Relaxed point defects in Li3N (P6/mmm)

Each is one defect in a periodic cell, named by the atoms that it adds and removes. Nearby atoms may have rearranged, and its site needn't be the most stable one. Unless it was free, the lattice is the bulk crystal's, which may come from another functional.

C in place of one N atom (CLi48N15, charge +1, atomic moments summing to 1.2 μB), relaxed in r2SCAN:
64
Lattice="7.2197 6.2524 0 -7.2197 6.2524 0 0 6.2524 7.7107" pbc="T T T"
Li 0.003 6.257 0.021
N -1.798 3.121 1.926
Li 0.002 4.214 1.89
N -3.612 6.254 1.926
N 0.002 6.254 1.926
N 3.615 6.254 1.926
Li -5.325 7.346 1.86
Li -1.799 7.286 1.893
Li 1.802 7.285 1.891
Li 5.329 7.346 1.927
N -5.418 9.373 1.927
N -1.798 9.387 1.926
N 1.801 9.387 1.927
Li 0.002 10.317 1.882
Li -3.652 10.405 1.884
Li 3.657 10.405 1.894
Li 1.894 11.414 1.924
C 0.002 12.506 1.926
Li 0.002 2.19 1.964
Li -1.799 5.223 1.957
Li 1.802 5.222 1.957
Li 0.002 8.292 1.963
Li -3.564 8.356 1.968
Li 3.567 8.355 1.957
Li -1.891 11.414 1.99
Li 0 6.25 3.831
Li -5.414 9.369 3.866
Li -1.799 9.391 3.866
Li 1.8 9.395 3.866
Li 5.415 9.373 3.866
Li -3.613 12.506 3.866
Li 3.599 12.505 3.865
Li -0.025 12.506 3.992
N 0.001 6.254 5.721
Li -1.807 7.298 5.732
Li 1.811 7.299 5.733
Li 0.002 8.34 5.743
Li 0.002 16.672 5.729
Li -3.608 8.339 5.788
Li 3.61 8.339 5.788
N -5.415 9.379 5.783
N -1.801 9.38 5.781
N 1.804 9.381 5.782
N 5.418 9.38 5.781
Li -3.608 10.421 5.77
Li 0.001 10.421 5.817
Li 3.611 10.421 5.77
Li -5.408 11.461 5.752
Li -1.809 11.461 5.826
Li 1.81 11.462 5.826
Li 5.413 11.462 5.752
N -3.608 12.506 5.782
N 0.002 12.506 5.842
N 3.611 12.506 5.782
Li -1.809 13.552 5.806
Li 1.81 13.55 5.807
Li 0.002 14.592 5.832
Li 0.028 6.254 7.57
Li -1.797 9.364 7.697
Li 1.803 9.369 7.697
Li -3.606 12.506 7.696
Li 3.626 12.507 7.698
Li -1.802 15.644 7.697
Li 1.808 15.64 7.697

C in place of one N atom (CLi48N15, atomic moments summing to 0.6 μB), loosely relaxed in r2SCAN:
64
Lattice="7.2197 6.2524 0 -7.2197 6.2524 0 0 6.2524 7.7107" pbc="T T T"
Li -1.801 3.121 0.002
Li 0.003 6.256 0.023
Li 3.636 6.257 0.002
Li -1.802 9.385 0.003
Li -5.372 7.362 1.823
N -1.814 3.165 1.929
N 1.823 3.167 1.926
Li 0.004 4.211 1.893
N -3.622 6.255 1.927
N 0.004 6.255 1.928
N 3.629 6.256 1.929
Li -1.811 7.286 1.897
Li 1.816 7.286 1.888
Li 3.589 8.347 1.947
N -1.816 9.343 1.93
N 1.82 9.345 1.926
Li 0 10.338 1.9
Li -3.628 10.415 1.871
Li 3.637 10.415 1.909
Li 1.846 11.403 1.88
C 0.003 12.507 1.928
Li 0.007 2.172 1.959
Li -1.809 5.225 1.969
Li 1.818 5.224 1.961
Li 5.38 7.36 1.978
Li -3.585 8.347 1.985
Li 0.003 8.299 1.964
Li -1.841 11.4 2.035
Li 0.003 6.254 3.834
Li -5.41 9.377 3.853
Li -1.795 9.374 3.859
Li 1.809 9.389 3.854
Li 5.424 9.389 3.859
Li -3.603 12.507 3.86
Li -0.074 12.507 3.937
Li 3.589 12.506 3.855
N 0.003 6.255 5.733
Li -1.801 7.297 5.762
Li 1.81 7.3 5.755
Li -3.607 8.338 5.802
Li 0.003 8.339 5.782
Li 3.613 8.341 5.803
N -5.411 9.381 5.782
N -1.802 9.381 5.784
N 1.809 9.381 5.782
N 5.417 9.382 5.784
Li -3.606 10.421 5.767
Li 0.003 10.423 5.786
Li 3.613 10.424 5.769
Li -5.41 11.462 5.791
Li -1.804 11.462 5.814
Li 1.807 11.465 5.806
Li 5.419 11.465 5.794
N -3.607 12.508 5.784
N 0.003 12.507 5.836
N 3.613 12.508 5.784
Li -1.804 13.553 5.777
Li 1.807 13.55 5.775
Li 0.003 14.592 5.816
Li 0.003 16.675 5.752
Li -7.139 12.508 7.631
Li 1.8 9.389 7.708
Li -3.611 12.508 7.707
Li 1.801 15.626 7.708
